Relaxed structures from a DFT study of the reaction MoO2Br2* → MoO2Br* + Br* on Mo(110) precovered with 10.7 NH per nm²

They can include metastable forms and reference structures, such as a clean host or a free molecule. Learned potentials proposed many of the starting structures, and made any amorphous part.

A slab (H12Mo64N12), relaxed in rev-vdW-DF2 with the first 32 atoms held:
88
Lattice="10.9074 0 0 -3.6358 10.2836 0 0 0 25" pbc="T T F"
Mo 0 0 6
Mo 2.727 0 6
Mo 5.454 0 6
Mo 8.181 0 6
Mo -0.909 2.571 6
Mo 1.818 2.571 6
Mo 4.545 2.571 6
Mo 7.272 2.571 6
Mo -1.818 5.142 6
Mo 0.909 5.142 6
Mo 3.636 5.142 6
Mo 6.363 5.142 6
Mo -2.727 7.713 6
Mo 0 7.713 6
Mo 2.727 7.713 6
Mo 5.454 7.713 6
Mo 0.909 1.285 8.226
Mo 3.636 1.285 8.226
Mo 6.363 1.285 8.226
Mo 9.089 1.285 8.226
Mo 0 3.856 8.226
Mo 2.727 3.856 8.226
Mo 5.454 3.856 8.226
Mo 8.181 3.856 8.226
Mo -0.909 6.427 8.226
Mo 1.818 6.427 8.226
Mo 4.545 6.427 8.226
Mo 7.272 6.427 8.226
Mo -1.818 8.998 8.226
Mo 0.909 8.998 8.226
Mo 3.636 8.998 8.226
Mo 6.363 8.998 8.226
Mo 5.467 0.009 10.434
Mo 1.842 2.566 10.437
Mo 3.645 5.151 10.426
Mo 2.74 7.75 10.422
Mo 7.271 10.241 10.423
Mo 2.751 0 10.459
Mo 8.179 -0.001 10.456
Mo -0.887 2.526 10.471
Mo 4.522 2.574 10.466
Mo 7.265 2.553 10.501
Mo -1.762 5.093 10.497
Mo 0.956 5.122 10.454
Mo 6.372 5.118 10.486
Mo -2.689 7.661 10.464
Mo 0.052 7.707 10.505
Mo 5.465 7.703 10.459
Mo 3.551 1.321 12.604
Mo 0.906 0.933 12.666
Mo 6.314 1.439 12.715
Mo 0.127 3.482 12.711
Mo 5.459 4.027 12.705
Mo 2.728 4.102 12.685
Mo -0.695 6.171 12.74
Mo 2.058 6.605 12.671
Mo 4.628 6.58 12.69
Mo -1.825 8.774 12.659
Mo 6.39 8.931 12.749
Mo 0.85 9.065 12.715
Mo 9.113 1.208 12.778
Mo 8.297 3.807 12.776
Mo 7.393 6.353 12.762
Mo 3.612 9.15 12.781
N 1.949 2.425 13.732
N 0.949 5.153 13.777
N -0.465 7.967 13.904
N 10.438 0.259 14.027
N 7.575 0.485 14.016
N 9.576 2.838 14.034
N 6.704 3.038 13.961
N 8.727 5.444 14.011
N 5.85 5.599 13.979
N 7.712 7.991 13.979
N 4.922 8.148 13.99
N 2.203 8.194 14.001
H 1.92 2.45 14.76
H 0.97 5.14 14.807
H -0.424 7.902 14.927
H 7.612 0.508 15.042
H 6.801 3.01 14.982
H 8.74 5.421 15.039
H 5.913 5.572 15.002
H 7.8 7.977 15.001
H 5 8.085 15.011
H 2.228 8.187 15.027
H 10.441 0.222 15.053
H 9.587 2.797 15.061
